Relaxed structures from a DFT study of Si on O's site in HfZrO4 (P-1)

They can include metastable forms and reference structures, such as a clean host or a free molecule. Learned potentials proposed many of the starting structures, and made any amorphous part.

A periodic cell (Hf12O47SiZr12, charge -1, net moment 1 μB), relaxed in DD-RSH-CAM:
72
Lattice="-6.0065 5.1987 -5.2178 -6.0416 -5.2094 -5.2139 -3.3502 0.0228 10.493" pbc="T T T"
O -8.46 -0.783 -7.018
Zr -10.224 0.183 -6.716
Hf -7.387 -2.403 -6.347
Hf -7.365 2.821 -6.302
O -9.092 1.735 -6.037
O -10.925 -1.266 -5.305
O -6.454 -3.837 -5.125
O -6.249 1.274 -5.081
O -11.381 1.285 -5.04
O -8.133 -1.696 -4.42
O -8.112 3.505 -4.422
Hf -4.871 -2.66 -4.182
Hf -9.81 -2.811 -4.1
Hf -9.817 2.421 -4.117
Zr -6.968 -0.183 -3.681
Zr -12.026 -0.221 -3.65
O -8.65 0.917 -3.372
O -10.459 -1.333 -2.687
O -5.403 -1.3 -2.696
O -5.357 3.76 -2.664
O -5.815 1.317 -2.46
O -5.839 -3.798 -2.434
O -10.955 1.344 -2.416
O -12.777 -0.937 -1.778
O -7.686 -0.881 -1.785
O -2.535 -0.875 -1.805
O -7.621 4.329 -1.805
Zr -9.363 0.243 -1.475
Zr -4.241 0.213 -1.504
Zr -14.438 0.235 -1.376
Hf -6.445 2.815 -1.061
Hf -6.487 -2.378 -1.037
O -8.147 1.732 -0.767
O -3.108 1.785 -0.841
O -8.173 -3.499 -0.73
O -9.983 -1.267 -0.067
O -4.912 -1.257 -0.097
O -10.407 1.303 0.165
O -5.351 1.274 0.166
O -7.188 3.502 0.813
O -7.201 -1.727 0.872
O -12.198 -1.972 0.974
Si -13.215 0.256 1.049
Hf -8.89 2.435 1.122
Hf -8.901 -2.884 1.173
Zr -0.81 -0.179 1.521
Zr -10.873 -0.22 1.574
Zr -6.029 -0.197 1.566
O -2.586 0.904 1.834
O -7.737 -4.365 1.877
O -7.744 0.888 1.851
O -4.467 -1.343 2.517
O -9.593 3.848 2.54
O -9.468 -1.435 2.605
O -10.096 -3.893 2.758
O -10.009 1.344 2.787
O -4.887 1.367 2.772
O -6.683 -0.749 3.503
Zr -3.316 0.218 3.716
Zr -8.442 0.249 3.772
Hf -5.631 -2.377 4.19
Hf -5.542 2.806 4.217
O -7.493 -3.169 4.262
O -7.296 1.762 4.473
O -4.023 -1.264 5.144
O -9.199 3.894 5.147
O -9.208 -1.179 5.164
O -4.421 1.242 5.37
O -6.35 -1.765 6.098
Hf -8.006 2.363 6.387
Zr -5.131 -0.219 6.793
O -6.908 0.793 7.06

A periodic cell (Hf12O47SiZr12, charge -2), relaxed in DD-RSH-CAM:
72
Lattice="-6.0065 5.1987 -5.2178 -6.0416 -5.2094 -5.2139 -3.3502 0.0228 10.493" pbc="T T T"
O -8.465 -0.785 -6.994
Zr -10.241 0.165 -6.735
Hf -7.369 -2.39 -6.343
Hf -7.373 2.823 -6.296
O -9.092 1.728 -6.016
O -10.937 -1.273 -5.279
O -6.446 -3.818 -5.133
O -6.211 1.322 -5.067
O -11.393 1.287 -5.034
O -8.115 -1.685 -4.412
O -8.116 3.511 -4.418
Hf -9.785 -2.803 -4.102
Hf -9.812 2.413 -4.124
Zr -12.033 -0.223 -3.652
Zr -6.929 -0.15 -3.679
O -8.635 0.924 -3.369
O -10.445 -1.333 -2.69
O -5.388 -1.307 -2.701
O -5.437 3.692 -2.585
O -5.874 -3.796 -2.413
O -10.949 1.348 -2.429
O -5.825 1.286 -2.429
O -7.671 -0.867 -1.782
O -2.545 -0.878 -1.819
O -7.639 4.323 -1.769
O -12.738 -0.898 -1.746
Zr -9.365 0.237 -1.479
Zr -4.246 0.224 -1.511
Zr -14.425 0.258 -1.369
Hf -6.486 -2.372 -1.038
Hf -6.46 2.787 -1.023
O -3.099 1.793 -0.84
O -8.174 -3.476 -0.734
O -8.172 1.72 -0.747
O -9.951 -1.259 -0.087
O -4.913 -1.25 -0.096
O -10.451 1.286 0.156
O -5.343 1.274 0.177
O -7.199 -1.727 0.888
O -7.207 3.485 0.85
O -11.976 -2.141 0.993
Si -13.321 0.238 1.148
Hf -8.932 2.419 1.131
Hf -8.912 -2.869 1.172
Zr -0.781 -0.176 1.547
Zr -10.978 -0.26 1.564
Zr -6.032 -0.193 1.572
O -2.572 0.91 1.839
O -7.745 -4.37 1.863
O -7.743 0.897 1.854
O -4.474 -1.343 2.519
O -9.602 3.853 2.537
O -9.478 -1.408 2.597
O -10.085 -3.887 2.759
O -10.022 1.344 2.787
O -4.876 1.369 2.762
O -6.677 -0.713 3.513
Zr -3.301 0.21 3.716
Zr -8.448 0.285 3.775
O -7.502 -3.133 4.207
Hf -5.629 -2.369 4.175
Hf -5.498 2.795 4.199
O -7.29 1.83 4.453
O -4.021 -1.289 5.141
O -9.208 -1.143 5.149
O -9.216 3.92 5.13
O -4.377 1.196 5.343
O -6.35 -1.73 6.069
Hf -8.193 -2.627 6.288
Hf -7.912 2.486 6.379
Zr -5.135 -0.209 6.79
O -6.913 0.819 7.06
